Relaxed structures: Fm-3m Al(111) on P21/c MoO2(100)

4 cells of Al(111) on 1 of MoO2(100), with [1-21] along [010]; the film is strained by +0.2% and −0.1% in the plane and +0.1% along its normal. The learned potential PET-MAD placed the film on the substrate, for up to three pairs of terminations. DFT then relaxed up to 6 Å on each side of the interface, with the rest of the substrate held and the rest of the film rigid, and the same atoms of each slab alone.

The interface (Al24Mo12O24), relaxed in r2SCAN+rVV10:
60
Lattice="4.8651 0 0 0 5.6361 0 0 0 40.32" pbc="T T F"
O 1.11 2.232 6.818
O 1.326 5.053 6.819
Mo 0.163 0.651 7.564
Mo 2.275 3.469 7.563
O 3.524 1.947 8.03
O 3.774 4.765 8.027
O 1.075 1.069 9.179
O 1.359 3.888 9.176
Mo 2.508 2.322 9.738
Mo 4.791 5.139 9.735
O 3.407 0.657 10.495
O 3.895 3.472 10.494
O 1.475 2.28 11.526
O 0.959 5.097 11.526
Mo 2.395 0.596 12.32
Mo 0.038 3.414 12.32
O 3.8 1.85 12.884
O 3.498 4.668 12.884
O 1.367 1.037 13.957
O 1.066 3.855 13.957
Mo 4.827 2.291 14.522
Mo 2.471 5.109 14.522
O 3.898 0.612 15.295
O 3.398 3.429 15.295
O 0.974 2.241 16.332
O 1.457 5.059 16.331
Mo 0.042 0.587 17.098
Mo 2.388 3.405 17.098
O 3.534 1.863 17.679
O 3.763 4.681 17.678
O 1.137 0.973 18.737
O 1.292 3.791 18.734
Mo 2.459 2.274 19.259
Mo 4.835 5.09 19.26
O 3.587 0.775 20.08
O 3.714 3.587 20.077
Al 3.686 0.775 21.874
Al 3.697 3.582 21.874
Al 1.243 2.195 22.066
Al 1.224 5.015 22.051
Al 0.447 0.771 24.305
Al 2.888 2.192 24.289
Al 0.449 3.609 24.305
Al 2.901 5.006 24.261
Al 2.059 0.78 26.615
Al 4.492 2.189 26.615
Al 2.059 3.598 26.615
Al 4.492 5.007 26.615
Al 3.681 0.78 28.915
Al 1.248 2.189 28.915
Al 3.681 3.598 28.915
Al 1.248 5.007 28.915
Al 0.445 0.775 31.211
Al 2.877 2.184 31.211
Al 0.445 3.593 31.211
Al 2.877 5.002 31.211
Al 2.069 0.769 33.529
Al 4.502 2.178 33.529
Al 2.069 3.587 33.529
Al 4.502 4.997 33.529

The strained slab of Fm-3m Al(111) alone (Al24), relaxed in r2SCAN+rVV10:
24
Lattice="4.8651 0 0 0 5.6361 0 0 0 25.6" pbc="T T F"
Al 3.676 0.789 7.036
Al 1.244 2.198 7.036
Al 3.676 3.607 7.036
Al 1.244 5.016 7.036
Al 0.438 0.786 9.354
Al 2.871 2.195 9.354
Al 0.438 3.604 9.354
Al 2.871 5.013 9.354
Al 2.06 0.787 11.65
Al 4.493 2.196 11.65
Al 2.06 3.605 11.65
Al 4.493 5.014 11.65
Al 3.682 0.787 13.95
Al 1.25 2.196 13.95
Al 3.682 3.605 13.95
Al 1.25 5.014 13.95
Al 0.446 0.782 16.246
Al 2.878 2.192 16.246
Al 0.446 3.601 16.246
Al 2.878 5.01 16.246
Al 2.07 0.777 18.564
Al 4.503 2.186 18.564
Al 2.07 3.595 18.564
Al 4.503 5.004 18.564
